Relaxed structures: P4/mbm Nb3Si2(100) on Fm-3m Cu(111)

4 cells of Nb3Si2(100) on 17 of Cu(111), with [001] along [2-31]; the film is strained by +4.9% and −4.9% in the plane and +0.2% along its normal. The learned potential PET-MAD placed the film on the substrate, for up to three pairs of terminations. DFT then relaxed up to 6 Å on each side of the interface, with the rest of the substrate held and the rest of the film rigid, and the same atoms of each slab alone.

The interface (102 Cu, 48 Nb and 32 Si atoms), relaxed in r2SCAN+rVV10:
182
Lattice="-1.262 6.5574 0 -13.8817 -2.1858 0 0 0 38.4" pbc="T T F"
Cu -12.619 -1.462 6.951
Cu -10.095 -1.462 6.951
Cu -13.881 0.724 6.951
Cu -11.357 0.724 6.951
Cu -8.833 0.724 6.951
Cu -6.309 0.724 6.951
Cu -3.785 0.724 6.951
Cu -1.261 0.724 6.951
Cu -12.619 2.91 6.951
Cu -10.095 2.91 6.951
Cu -7.571 2.909 6.951
Cu -5.047 2.91 6.951
Cu -2.523 2.909 6.951
Cu -8.833 5.095 6.951
Cu -6.309 5.095 6.951
Cu -3.785 5.095 6.951
Cu -1.261 5.095 6.951
Cu -13.882 -0.734 8.978
Cu -11.358 -0.734 8.978
Cu -8.834 -0.734 8.978
Cu -6.31 -0.734 8.978
Cu -12.62 1.452 8.978
Cu -10.096 1.452 8.978
Cu -7.572 1.452 8.978
Cu -5.048 1.452 8.978
Cu -2.524 1.452 8.978
Cu -13.882 3.638 8.978
Cu -11.358 3.638 8.978
Cu -8.834 3.638 8.978
Cu -6.31 3.638 8.978
Cu -3.786 3.638 8.978
Cu -1.262 3.638 8.978
Cu -5.048 5.824 8.978
Cu -2.524 5.824 8.978
Cu -13.877 -2.184 11.011
Cu -12.615 0.002 11.011
Cu -10.091 0.002 11.011
Cu -7.567 0.002 11.011
Cu -5.043 0.002 11.011
Cu -2.519 0.002 11.011
Cu -13.877 2.188 11.011
Cu -11.353 2.188 11.011
Cu -8.829 2.188 11.011
Cu -6.305 2.188 11.011
Cu -3.781 2.188 11.011
Cu -1.257 2.188 11.011
Cu -12.615 4.374 11.011
Cu -10.091 4.374 11.011
Cu -7.567 4.374 11.011
Cu -5.043 4.374 11.011
Cu -2.519 4.374 11.011
Cu -10.043 -1.513 13.035
Cu -13.912 0.744 13.047
Cu -11.348 0.7 13.048
Cu -6.316 0.788 13.019
Cu -7.592 2.906 13.037
Cu -5.015 2.941 13.02
Cu -6.293 5.159 12.992
Cu -12.65 -1.45 13.067
Cu -8.856 0.684 13.123
Cu -3.766 0.748 13.061
Cu -1.275 0.724 13.12
Cu -10.129 2.842 13.073
Cu -2.526 2.913 13.096
Cu -12.641 2.952 13.067
Cu -8.834 5.083 13.076
Cu -3.766 5.103 13.099
Cu -1.276 5.119 13.116
Cu -6.273 3.739 14.907
Cu -11.236 -0.865 14.97
Cu -6.287 -0.601 14.954
Cu -12.597 1.471 14.97
Cu -8.927 3.493 15.045
Cu -13.914 -0.64 15.13
Cu -7.633 1.415 15.11
Cu -5.008 1.532 15.051
Cu -1.343 3.675 15.145
Cu -5.01 5.894 15.104
Cu -2.541 1.481 15.244
Cu -11.333 3.529 15.209
Cu -13.922 3.667 15.203
Cu -3.77 3.674 15.206
Cu -8.81 -0.865 15.273
Cu -10.139 1.335 15.335
Cu -2.552 5.867 15.279
Cu -7.665 4.46 16.69
Cu -12.228 0.018 16.822
Cu -6.337 2.397 16.865
Cu -13.8 1.904 16.987
Cu -5.07 0.104 17.072
Cu -5.098 4.513 17.119
Cu -7.515 -0.087 17.23
Cu -0.062 0.291 17.237
Cu -12.478 4.367 17.186
Cu -8.693 2.183 17.373
Cu -1.532 2.348 17.395
Cu -3.953 2.353 17.392
Cu -9.877 0 17.474
Cu -2.615 0.146 17.474
Cu -9.966 4.246 17.63
Cu -2.525 4.625 17.582
Cu -11.442 2.05 18.05
Nb -13.32 0.009 19.017
Nb -13.982 3.278 19.022
Nb -7.044 4.268 18.993
Nb -6.403 1.27 19.066
Si -4.44 4.846 19.4
Si -3.773 1.376 19.512
Si -11.43 3.888 19.505
Si -10.752 0.358 19.607
Nb -8.397 -0.85 20.146
Nb -1.407 0.175 20.101
Nb -2.143 3.426 20.137
Nb -9.123 2.402 20.159
Nb -12.485 1.867 21.027
Nb -5.506 2.943 21.047
Nb -11.924 -1.436 21.094
Nb -4.941 -0.353 21.09
Si -14.249 -0.104 21.422
Si -7.31 1.008 21.447
Si -14.887 3.117 21.428
Si -7.936 4.257 21.418
Nb -3.578 4.927 22.148
Nb -9.884 0.583 22.2
Nb -2.932 1.638 22.172
Nb -10.514 3.869 22.174
Si -12.466 0.165 23.074
Si -5.512 1.247 23.073
Si -13.091 3.42 23.074
Si -6.148 4.519 23.072
Nb -7.228 -0.706 23.449
Nb -0.295 0.377 23.435
Nb -7.864 2.576 23.468
Nb -0.93 3.655 23.456
Nb -10.724 -1.264 24.415
Nb -3.783 -0.171 24.415
Nb -11.355 2.015 24.415
Nb -4.414 3.108 24.415
Si -9.003 0.703 24.753
Si -2.063 1.796 24.753
Si -9.634 3.982 24.753
Si -2.694 5.074 24.753
Nb -13.344 0.017 25.602
Nb -6.403 1.11 25.602
Nb -13.975 3.296 25.602
Nb -7.034 4.389 25.602
Si -10.744 0.426 26.448
Si -3.804 1.519 26.448
Si -11.375 3.705 26.448
Si -4.435 4.798 26.448
Nb -8.368 -0.881 26.76
Nb -1.427 0.212 26.76
Nb -8.999 2.398 26.76
Nb -2.058 3.491 26.76
Nb -11.882 -1.444 27.739
Nb -4.941 -0.351 27.739
Nb -12.513 1.835 27.739
Nb -5.572 2.928 27.739
Si -14.21 -0.114 28.128
Si -7.269 0.979 28.128
Si -14.841 3.165 28.128
Si -7.9 4.258 28.128
Nb -9.878 0.563 28.945
Nb -2.937 1.656 28.945
Nb -10.509 3.842 28.945
Nb -3.568 4.935 28.945
Si -12.498 0.13 29.881
Si -5.557 1.223 29.881
Si -13.129 3.409 29.881
Si -6.188 4.502 29.881
Nb -7.31 -0.732 30.078
Nb -0.369 0.361 30.078
Nb -7.941 2.546 30.078
Nb -1 3.639 30.078
Nb -10.528 -1.238 30.917
Nb -3.588 -0.145 30.917
Nb -11.159 2.04 30.917
Nb -4.218 3.133 30.917
Si -8.997 0.705 31.529
Si -2.057 1.798 31.529
Si -9.628 3.984 31.529
Si -2.687 5.077 31.529

The strained slab of P4/mbm Nb3Si2(100) alone (48 Nb and 32 Si atoms), relaxed in r2SCAN+rVV10:
80
Lattice="-1.262 6.5574 0 -13.8817 -2.1858 0 0 0 25.6" pbc="T T F"
Nb -13.367 0.017 6.53
Nb -6.426 1.11 6.53
Nb -13.998 3.296 6.53
Nb -7.058 4.388 6.53
Si -10.779 0.418 6.991
Si -3.838 1.511 6.991
Si -11.41 3.697 6.991
Si -4.469 4.79 6.991
Nb -8.498 -0.916 7.68
Nb -1.557 0.177 7.68
Nb -9.129 2.363 7.68
Nb -2.188 3.456 7.681
Nb -11.972 -1.456 8.45
Nb -5.031 -0.363 8.449
Nb -12.603 1.823 8.45
Nb -5.662 2.916 8.449
Si -7.361 0.961 8.91
Si -0.421 2.054 8.91
Si -7.992 4.24 8.91
Si -1.052 5.333 8.91
Nb -9.92 0.553 9.668
Nb -2.979 1.646 9.668
Nb -10.551 3.832 9.668
Nb -3.61 4.925 9.668
Si -12.484 0.142 10.534
Si -5.543 1.235 10.534
Si -13.115 3.421 10.534
Si -6.174 4.513 10.534
Nb -7.251 -0.72 10.927
Nb -0.31 0.373 10.927
Nb -7.882 2.559 10.927
Nb -0.941 3.651 10.927
Nb -10.741 -1.272 11.888
Nb -3.8 -0.179 11.888
Nb -11.372 2.007 11.888
Nb -4.431 3.099 11.888
Si -9.021 0.694 12.227
Si -2.08 1.787 12.227
Si -9.652 3.973 12.227
Si -2.711 5.066 12.227
Nb -13.361 0.009 13.075
Nb -6.42 1.101 13.075
Nb -13.992 3.287 13.075
Nb -7.051 4.38 13.075
Si -10.762 0.418 13.922
Si -3.821 1.511 13.922
Si -11.393 3.696 13.922
Si -4.452 4.789 13.922
Nb -8.385 -0.889 14.233
Nb -1.444 0.204 14.233
Nb -9.016 2.389 14.233
Nb -2.075 3.482 14.233
Nb -11.899 -1.453 15.213
Nb -4.958 -0.36 15.213
Nb -12.53 1.826 15.213
Nb -5.589 2.919 15.213
Si -14.227 -0.122 15.601
Si -7.286 0.97 15.601
Si -14.858 3.156 15.601
Si -7.917 4.249 15.601
Nb -9.895 0.555 16.419
Nb -2.954 1.648 16.419
Nb -10.526 3.834 16.419
Nb -3.585 4.926 16.419
Si -12.515 0.122 17.355
Si -5.574 1.214 17.355
Si -13.146 3.4 17.355
Si -6.205 4.493 17.355
Nb -7.327 -0.741 17.551
Nb -0.386 0.352 17.551
Nb -7.958 2.538 17.551
Nb -1.017 3.631 17.551
Nb -10.546 -1.247 18.391
Nb -3.605 -0.154 18.391
Nb -11.177 2.032 18.391
Nb -4.236 3.125 18.391
Si -9.015 0.696 19.003
Si -2.074 1.789 19.003
Si -9.646 3.975 19.003
Si -2.705 5.068 19.003

The interface (102 Cu, 48 Nb and 32 Si atoms), relaxed in r2SCAN+rVV10:
182
Lattice="-1.262 6.5574 0 -13.8817 -2.1858 0 0 0 38.4" pbc="T T F"
Cu -12.619 -1.462 7.114
Cu -10.095 -1.462 7.114
Cu -13.881 0.724 7.114
Cu -11.357 0.724 7.114
Cu -8.833 0.724 7.114
Cu -6.309 0.724 7.114
Cu -3.785 0.724 7.114
Cu -1.261 0.724 7.114
Cu -12.619 2.91 7.114
Cu -10.095 2.91 7.114
Cu -7.571 2.909 7.114
Cu -5.047 2.91 7.114
Cu -2.523 2.909 7.114
Cu -8.833 5.095 7.114
Cu -6.309 5.095 7.114
Cu -3.785 5.095 7.114
Cu -1.261 5.095 7.114
Cu -13.882 -0.734 9.142
Cu -11.358 -0.734 9.142
Cu -8.834 -0.734 9.142
Cu -6.31 -0.734 9.142
Cu -12.62 1.452 9.142
Cu -10.096 1.452 9.142
Cu -7.572 1.452 9.142
Cu -5.048 1.452 9.142
Cu -2.524 1.452 9.142
Cu -13.882 3.638 9.142
Cu -11.358 3.638 9.142
Cu -8.834 3.638 9.142
Cu -6.31 3.638 9.142
Cu -3.786 3.638 9.142
Cu -1.262 3.638 9.142
Cu -5.048 5.824 9.142
Cu -2.524 5.824 9.142
Cu -13.877 -2.184 11.174
Cu -12.615 0.002 11.174
Cu -10.091 0.002 11.174
Cu -7.567 0.002 11.174
Cu -5.043 0.002 11.174
Cu -2.519 0.002 11.174
Cu -13.877 2.188 11.174
Cu -11.353 2.188 11.174
Cu -8.829 2.188 11.174
Cu -6.305 2.188 11.174
Cu -3.781 2.188 11.174
Cu -1.257 2.188 11.174
Cu -12.615 4.374 11.174
Cu -10.091 4.374 11.174
Cu -7.567 4.374 11.174
Cu -5.043 4.374 11.174
Cu -2.519 4.374 11.174
Cu -10.094 -1.425 13.206
Cu -13.883 0.688 13.222
Cu -11.354 0.737 13.198
Cu -8.815 0.745 13.225
Cu -3.802 0.746 13.202
Cu -1.261 0.734 13.203
Cu -12.614 2.933 13.238
Cu -2.524 2.939 13.213
Cu -10.079 2.96 13.188
Cu -6.33 5.096 13.25
Cu -3.806 5.104 13.198
Cu -1.209 5.072 13.208
Cu -12.635 -1.483 13.263
Cu -6.312 0.722 13.255
Cu -7.562 2.911 13.26
Cu -5.05 2.925 13.254
Cu -8.822 5.108 13.264
Cu -2.445 5.777 15.114
Cu -11.393 -0.713 15.237
Cu -12.655 1.441 15.191
Cu -2.528 1.501 15.194
Cu -10.084 1.557 15.165
Cu -11.334 3.713 15.219
Cu -5.071 5.863 15.223
Cu -8.815 -0.698 15.279
Cu -5.067 1.46 15.284
Cu -1.209 3.591 15.3
Cu -8.786 3.656 15.336
Cu -6.296 3.655 15.348
Cu -3.741 3.678 15.301
Cu -13.922 -0.806 15.389
Cu -6.318 -0.722 15.411
Cu -7.566 1.446 15.359
Cu -13.883 3.589 15.473
Cu -2.305 0.007 16.999
Cu -10.125 0.216 17.105
Cu -11.491 2.256 17.11
Cu -12.673 0.103 17.277
Cu -3.791 2.157 17.287
Cu -12.496 4.497 17.309
Cu -4.92 4.474 17.294
Cu -2.217 4.574 17.291
Cu -5.003 0.005 17.447
Cu -6.314 2.199 17.4
Cu -9.999 4.428 17.364
Cu -8.773 2.22 17.464
Cu -1.339 2.276 17.546
Cu -7.524 4.388 17.544
Cu -7.588 0.023 17.641
Cu -13.811 -2.013 17.814
Cu -13.832 2.15 18.382
Nb -9.772 -0.633 19.401
Nb -2.785 0.459 19.364
Si -12.199 0.658 19.448
Si -5.224 1.676 19.376
Nb -10.457 2.711 19.396
Nb -3.402 3.702 19.399
Si -5.94 4.958 19.368
Si -13.009 4.094 19.48
Nb -8.553 4.642 20.142
Nb -7.881 1.377 20.165
Nb -0.916 2.408 20.255
Nb -1.623 5.686 20.291
Si -10.507 0.953 21.214
Si -3.564 1.986 21.222
Si -11.179 4.219 21.243
Si -4.222 5.291 21.201
Nb -5.302 0.036 21.509
Nb -12.896 2.259 21.511
Nb -5.915 3.312 21.503
Nb -12.247 -1.004 21.589
Nb -8.799 -0.479 22.551
Nb -1.85 0.597 22.564
Nb -9.431 2.802 22.551
Nb -2.506 3.875 22.562
Si -14.04 0.396 22.833
Si -7.095 1.467 22.796
Si -14.662 3.648 22.84
Si -7.727 4.736 22.786
Nb -11.424 0.814 23.703
Nb -4.495 1.877 23.688
Nb -12.062 4.078 23.707
Nb -5.125 5.157 23.682
Si -8.831 1.207 24.55
Si -1.891 2.3 24.55
Si -9.462 4.486 24.55
Si -2.522 5.579 24.55
Nb -13.418 -1.199 24.889
Nb -6.477 -0.106 24.889
Nb -14.049 2.079 24.889
Nb -7.108 3.172 24.889
Nb -9.95 -0.653 25.881
Nb -3.009 0.44 25.881
Nb -10.581 2.626 25.881
Nb -3.64 3.719 25.881
Si -12.301 0.66 26.219
Si -5.36 1.752 26.219
Si -12.932 3.938 26.219
Si -5.991 5.031 26.219
Nb -7.961 1.337 27.051
Nb -1.02 2.43 27.051
Nb -8.592 4.615 27.051
Nb -1.651 5.708 27.051
Si -10.57 0.915 27.919
Si -3.63 2.008 27.919
Si -11.201 4.194 27.919
Si -4.261 5.287 27.919
Nb -12.298 -1.034 28.204
Nb -5.357 0.059 28.204
Nb -12.929 2.244 28.204
Nb -5.988 3.337 28.204
Nb -8.747 -0.491 29.169
Nb -1.807 0.602 29.169
Nb -9.378 2.788 29.169
Nb -2.438 3.881 29.169
Si -14.001 0.383 29.543
Si -7.061 1.476 29.543
Si -14.632 3.661 29.543
Si -7.692 4.754 29.543
Nb -11.422 0.811 30.436
Nb -4.481 1.904 30.436
Nb -12.053 4.089 30.436
Nb -5.112 5.182 30.436
Si -8.742 1.184 31.288
Si -1.802 2.277 31.288
Si -9.373 4.463 31.288
Si -2.433 5.555 31.288
Nb -13.254 -1.172 31.373
Nb -6.313 -0.079 31.373
Nb -13.885 2.107 31.373
Nb -6.944 3.199 31.373

The strained slab of P4/mbm Nb3Si2(100) alone (48 Nb and 32 Si atoms), relaxed in r2SCAN+rVV10:
80
Lattice="-1.262 6.5574 0 -13.8817 -2.1858 0 0 0 25.6" pbc="T T F"
Nb -9.735 -0.602 6.781
Nb -2.794 0.491 6.781
Si -12.235 0.657 6.83
Si -5.294 1.75 6.83
Nb -10.366 2.677 6.781
Nb -3.425 3.77 6.781
Si -12.866 3.936 6.83
Si -5.925 5.029 6.83
Nb -7.915 1.368 7.698
Nb -0.974 2.461 7.698
Nb -8.546 4.647 7.698
Nb -1.605 5.74 7.698
Si -10.507 0.945 8.592
Si -3.566 2.038 8.592
Si -11.138 4.224 8.592
Si -4.197 5.316 8.592
Nb -12.198 -1.024 8.984
Nb -5.257 0.069 8.984
Nb -12.829 2.255 8.984
Nb -5.888 3.348 8.984
Nb -8.773 -0.471 9.953
Nb -1.832 0.622 9.953
Nb -9.404 2.808 9.953
Nb -2.464 3.901 9.953
Si -14.007 0.388 10.247
Si -7.066 1.481 10.247
Si -14.638 3.667 10.247
Si -7.697 4.76 10.247
Nb -11.4 0.807 11.105
Nb -4.459 1.9 11.105
Nb -12.031 4.086 11.105
Nb -5.09 5.179 11.105
Si -8.807 1.221 11.967
Si -1.866 2.314 11.967
Si -9.438 4.5 11.967
Si -2.497 5.593 11.967
Nb -13.393 -1.185 12.305
Nb -6.452 -0.092 12.305
Nb -14.024 2.094 12.305
Nb -7.083 3.186 12.305
Nb -9.925 -0.639 13.297
Nb -2.984 0.454 13.297
Nb -10.556 2.64 13.297
Nb -3.615 3.733 13.297
Si -12.276 0.674 13.635
Si -5.335 1.767 13.635
Si -12.907 3.952 13.635
Si -5.966 5.045 13.635
Nb -7.936 1.351 14.467
Nb -0.995 2.444 14.467
Nb -8.567 4.63 14.467
Nb -1.626 5.723 14.467
Si -10.546 0.929 15.335
Si -3.605 2.022 15.335
Si -11.177 4.208 15.335
Si -4.236 5.301 15.335
Nb -12.273 -1.02 15.621
Nb -5.332 0.073 15.621
Nb -12.904 2.259 15.621
Nb -5.963 3.351 15.621
Nb -8.723 -0.476 16.586
Nb -1.782 0.617 16.586
Nb -9.354 2.802 16.586
Nb -2.413 3.895 16.586
Si -13.977 0.397 16.959
Si -7.036 1.49 16.959
Si -14.608 3.675 16.959
Si -7.667 4.768 16.959
Nb -11.398 0.825 17.853
Nb -4.457 1.918 17.853
Nb -12.028 4.104 17.853
Nb -5.088 5.196 17.853
Si -8.718 1.198 18.704
Si -1.777 2.291 18.704
Si -9.349 4.477 18.704
Si -2.408 5.57 18.704
Nb -13.229 -1.158 18.789
Nb -6.288 -0.065 18.789
Nb -13.86 2.121 18.789
Nb -6.919 3.213 18.789

The interface (102 Cu, 48 Nb and 32 Si atoms), relaxed in r2SCAN+rVV10:
182
Lattice="-1.262 6.5574 0 -13.8817 -2.1858 0 0 0 38.4" pbc="T T F"
Cu -12.619 -1.462 7.108
Cu -10.095 -1.462 7.108
Cu -13.881 0.724 7.108
Cu -11.357 0.724 7.108
Cu -8.833 0.724 7.108
Cu -6.309 0.724 7.108
Cu -3.785 0.724 7.108
Cu -1.261 0.724 7.108
Cu -12.619 2.91 7.108
Cu -10.095 2.91 7.108
Cu -7.571 2.909 7.108
Cu -5.047 2.91 7.108
Cu -2.523 2.909 7.108
Cu -8.833 5.095 7.108
Cu -6.309 5.095 7.108
Cu -3.785 5.095 7.108
Cu -1.261 5.095 7.108
Cu -13.882 -0.734 9.135
Cu -11.358 -0.734 9.135
Cu -8.834 -0.734 9.135
Cu -6.31 -0.734 9.135
Cu -12.62 1.452 9.135
Cu -10.096 1.452 9.135
Cu -7.572 1.452 9.135
Cu -5.048 1.452 9.135
Cu -2.524 1.452 9.135
Cu -13.882 3.638 9.135
Cu -11.358 3.638 9.135
Cu -8.834 3.638 9.135
Cu -6.31 3.638 9.135
Cu -3.786 3.638 9.135
Cu -1.262 3.638 9.135
Cu -5.048 5.824 9.135
Cu -2.524 5.824 9.135
Cu -13.877 -2.184 11.168
Cu -12.615 0.002 11.168
Cu -10.091 0.002 11.168
Cu -7.567 0.002 11.168
Cu -5.043 0.002 11.168
Cu -2.519 0.002 11.168
Cu -13.877 2.188 11.168
Cu -11.353 2.188 11.168
Cu -8.829 2.188 11.168
Cu -6.305 2.188 11.168
Cu -3.781 2.188 11.168
Cu -1.257 2.188 11.168
Cu -12.615 4.374 11.168
Cu -10.091 4.374 11.168
Cu -7.567 4.374 11.168
Cu -5.043 4.374 11.168
Cu -2.519 4.374 11.168
Cu -12.604 -1.426 13.157
Cu -11.35 0.732 13.196
Cu -6.312 0.743 13.221
Cu -3.784 0.736 13.231
Cu -1.285 0.689 13.19
Cu -13.876 0.771 13.185
Cu -12.584 2.945 13.193
Cu -10.107 2.912 13.247
Cu -7.586 2.938 13.197
Cu -5.056 2.898 13.211
Cu -2.485 2.89 13.232
Cu -6.322 5.128 13.198
Cu -3.796 5.063 13.202
Cu -1.257 5.094 13.231
Cu -10.06 -1.46 13.333
Cu -8.835 0.71 13.265
Cu -8.853 5.121 13.252
Cu -13.938 -0.695 15.087
Cu -13.821 3.736 15.142
Cu -12.599 1.528 15.206
Cu -7.566 1.526 15.221
Cu -3.737 3.514 15.214
Cu -8.886 3.672 15.239
Cu -6.29 3.713 15.208
Cu -5.009 5.803 15.239
Cu -11.364 -0.675 15.262
Cu -6.336 -0.714 15.266
Cu -10.117 1.431 15.27
Cu -5.037 1.406 15.322
Cu -2.501 1.394 15.327
Cu -2.576 5.715 15.254
Cu -1.234 3.663 15.377
Cu -11.334 3.643 15.502
Cu -8.87 -0.715 15.759
Cu -0.033 0.074 16.988
Cu -12.921 0.086 17.101
Cu -8.864 2.173 17.2
Cu -13.746 2.504 17.202
Cu -6.167 2.514 17.232
Cu -4.489 4.385 17.232
Cu -7.213 0.331 17.32
Cu -7.805 4.388 17.283
Cu -4.82 -0.34 17.375
Cu -3.741 2.083 17.447
Cu -1.367 2.274 17.427
Cu -11.089 -1.661 17.46
Cu -2.357 0.039 17.504
Cu -11.253 1.852 17.51
Cu -2.256 4.531 18.075
Cu -10.105 3.98 18.386
Cu -9.419 0.124 18.454
Si -5.96 4.311 18.936
Si -11.822 -0.016 19.032
Si -5.294 1.161 18.996
Si -12.508 3.221 19.028
Nb -13.536 -1.964 19.453
Nb -7.573 2.394 19.506
Nb -6.805 -0.856 19.585
Nb -14.132 1.267 19.558
Nb -3.422 -0.375 20.293
Nb -4.001 2.948 20.328
Nb -10.318 -1.472 20.529
Si -1.665 1.561 20.518
Nb -10.878 1.836 20.486
Si -2.262 4.883 20.541
Si -9.261 3.821 20.74
Si -8.619 0.494 20.755
Nb -12.891 -0.181 21.548
Nb -5.988 0.962 21.544
Nb -13.536 3.096 21.544
Nb -6.622 4.227 21.529
Si -3.381 1.34 22.305
Si -4.013 4.637 22.313
Si -10.336 0.254 22.44
Si -10.964 3.514 22.442
Nb -1.06 0.02 22.685
Nb -1.688 3.295 22.665
Nb -8 -1.07 22.794
Nb -8.624 2.213 22.781
Nb -11.466 -1.618 23.747
Nb -4.497 -0.511 23.713
Nb -12.111 1.658 23.749
Nb -5.118 2.769 23.712
Si -13.833 -0.301 24.054
Si -6.851 0.809 24.07
Si -14.463 2.975 24.054
Si -7.478 4.083 24.067
Nb -9.453 0.383 24.908
Nb -2.512 1.476 24.908
Nb -10.084 3.662 24.908
Nb -3.143 4.755 24.908
Si -12.053 -0.026 25.754
Si -5.112 1.067 25.754
Si -12.683 3.253 25.754
Si -5.743 4.346 25.754
Nb -13.777 -1.994 26.093
Nb -6.836 -0.901 26.093
Nb -14.407 1.285 26.093
Nb -7.467 2.378 26.093
Nb -10.272 -1.435 27.037
Nb -3.332 -0.342 27.037
Nb -10.903 1.844 27.037
Nb -3.963 2.937 27.037
Si -8.562 0.515 27.429
Si -1.622 1.608 27.429
Si -9.194 3.794 27.429
Si -2.253 4.886 27.429
Nb -12.938 -0.166 28.289
Nb -5.998 0.927 28.289
Nb -13.569 3.113 28.289
Nb -6.629 4.205 28.289
Si -10.366 0.253 29.03
Si -3.425 1.346 29.03
Si -10.997 3.531 29.03
Si -4.056 4.624 29.03
Nb -8.002 -1.07 29.509
Nb -1.061 0.023 29.509
Nb -8.633 2.209 29.509
Nb -1.692 3.302 29.509
Nb -11.479 -1.623 30.291
Nb -4.538 -0.53 30.291
Nb -12.11 1.656 30.291
Nb -5.169 2.749 30.291
Si -13.758 -0.295 30.969
Si -6.817 0.798 30.969
Si -14.389 2.984 30.969
Si -7.448 4.077 30.969
Nb -9.453 0.39 31.381
Nb -2.512 1.483 31.381
Nb -10.084 3.669 31.381
Nb -3.143 4.762 31.381

The strained slab of P4/mbm Nb3Si2(100) alone (48 Nb and 32 Si atoms), relaxed in r2SCAN+rVV10:
80
Lattice="-1.262 6.5574 0 -13.8817 -2.1858 0 0 0 25.6" pbc="T T F"
Si -12.043 -0.026 6.584
Si -5.102 1.067 6.584
Si -12.674 3.253 6.584
Si -5.733 4.346 6.584
Nb -13.551 -1.963 7.204
Nb -6.61 -0.87 7.204
Nb -14.182 1.316 7.204
Nb -7.241 2.409 7.204
Nb -10.329 -1.455 8.021
Nb -3.388 -0.362 8.021
Nb -10.96 1.824 8.021
Nb -4.019 2.916 8.021
Si -8.596 0.502 8.205
Si -1.655 1.595 8.205
Si -9.227 3.781 8.205
Si -2.287 4.874 8.205
Nb -12.901 -0.157 9.172
Nb -5.96 0.936 9.172
Nb -13.532 3.122 9.172
Nb -6.591 4.215 9.172
Si -10.299 0.255 9.981
Si -3.358 1.348 9.981
Si -10.93 3.534 9.981
Si -3.989 4.627 9.981
Nb -7.986 -1.069 10.355
Nb -1.045 0.024 10.355
Nb -8.617 2.209 10.355
Nb -1.676 3.302 10.355
Nb -11.412 -1.603 11.361
Nb -4.471 -0.51 11.361
Nb -12.043 1.675 11.361
Nb -5.102 2.768 11.361
Si -13.793 -0.288 11.679
Si -6.852 0.804 11.679
Si -14.424 2.99 11.679
Si -7.483 4.083 11.679
Nb -9.437 0.388 12.523
Nb -2.496 1.48 12.523
Nb -10.068 3.666 12.523
Nb -3.127 4.759 12.523
Si -12.036 -0.022 13.369
Si -5.095 1.071 13.369
Si -12.667 3.257 13.369
Si -5.726 4.35 13.369
Nb -13.76 -1.99 13.708
Nb -6.819 -0.897 13.708
Nb -14.391 1.289 13.708
Nb -7.45 2.382 13.708
Nb -10.256 -1.431 14.653
Nb -3.315 -0.338 14.653
Nb -10.887 1.848 14.653
Nb -3.946 2.941 14.653
Si -8.546 0.519 15.044
Si -1.605 1.612 15.044
Si -9.177 3.798 15.044
Si -2.236 4.891 15.044
Nb -12.922 -0.162 15.904
Nb -5.981 0.931 15.904
Nb -13.553 3.117 15.904
Nb -6.612 4.21 15.904
Si -10.35 0.257 16.645
Si -3.409 1.35 16.645
Si -10.981 3.535 16.645
Si -4.04 4.628 16.645
Nb -7.985 -1.066 17.124
Nb -1.044 0.027 17.124
Nb -8.616 2.213 17.124
Nb -1.675 3.306 17.124
Nb -11.462 -1.619 17.906
Nb -4.521 -0.526 17.906
Nb -12.093 1.66 17.906
Nb -5.152 2.753 17.906
Si -13.741 -0.291 18.584
Si -6.801 0.802 18.584
Si -14.372 2.988 18.584
Si -7.431 4.081 18.584
Nb -9.436 0.394 18.996
Nb -2.496 1.487 18.996
Nb -10.067 3.673 18.996
Nb -3.127 4.766 18.996
